Relaxed crystal structures

NbO2F (Cc), relaxed in r2SCAN+rVV10:
{"group": "Cc", "cell": {"a": 9.015, "b": 5.368, "c": 5.529, "beta": 124.58}, "sites": [["Nb", "4a", 0, 0.2185, 0], ["O", "4a", 0.0508, 0.0523, 0.7595], ["O", "4a", 0.2525, 0.3363, 0.2757], ["F", "4a", 0.4569, 0.046, 0.7676]]}

Li2NbOF5 (Cm), relaxed in r2SCAN+rVV10:
{"group": "Cm", "cell": {"a": 4.912, "b": 8.503, "c": 4.538, "beta": 90.58}, "sites": [["Li", "4b", 0, 0.16, 0], ["Nb", "2a", 0.4793, 0, 0.4866], ["O", "2a", 0.1915, 0, 0.2595], ["F", "2a", 0.8267, 0, 0.7637], ["F", "4b", 0.1724, 0.3376, 0.2642], ["F", "4b", 0.3509, 0.1622, 0.7618]]}

Nb2F5 (Im-3m), relaxed in r2SCAN+rVV10:
{"group": "Im-3m", "cell": {"a": 8.155}, "sites": [["Nb", "12e", 0.2413, 0, 0], ["F", "6b", 0, 0.5, 0.5], ["F", "24h", 0, 0.2529, 0.2529]]}

ZrNbO4F (P2221), relaxed in r2SCAN+rVV10:
{"group": "P222_1", "cell": {"a": 4.132, "b": 6.208, "c": 7.217}, "sites": [["Zr", "2c", 0, 0.4539, 0.25], ["Nb", "2a", 0.9032, 0, 0], ["O", "2a", 0.4767, 0, 0], ["O", "2c", 0, 0.1098, 0.25], ["O", "4e", 0.0162, 0.3098, 0.5551], ["F", "2d", 0.5, 0.4344, 0.25]]}

ZrNbO4F (P2221), relaxed in r2SCANh:
{"group": "P222_1", "cell": {"a": 4.139, "b": 6.201, "c": 7.218}, "sites": [["Zr", "2c", 0, 0.4548, 0.25], ["Nb", "2a", 0.9046, 0, 0], ["O", "2a", 0.4818, 0, 0], ["O", "2c", 0, 0.1102, 0.25], ["O", "4e", 0.0152, 0.3096, 0.5551], ["F", "2d", 0.5, 0.4364, 0.25]]}

K2Nb3F9 (C2/m), relaxed in r2SCAN+rVV10:
{"group": "C2/m", "cell": {"a": 8.59, "b": 14.21, "c": 7.794, "beta": 114.78}, "sites": [["K", "8j", 0.1087, 0.1623, 0.3104], ["Nb", "4i", 0.3804, 0, 0.1655], ["Nb", "8j", 0.1542, 0.4037, 0.1554], ["F", "4g", 0, 0.2905, 0], ["F", "4i", 0.1612, 0, 0.6714], ["F", "4i", 0.2384, 0, 0.322], ["F", "8j", -0.0327, 0.3918, 0.6629], ["F", "8j", 0.2019, 0.1047, 1.0067], ["F", "8j", 0.1835, 0.1988, 0.6704]]}
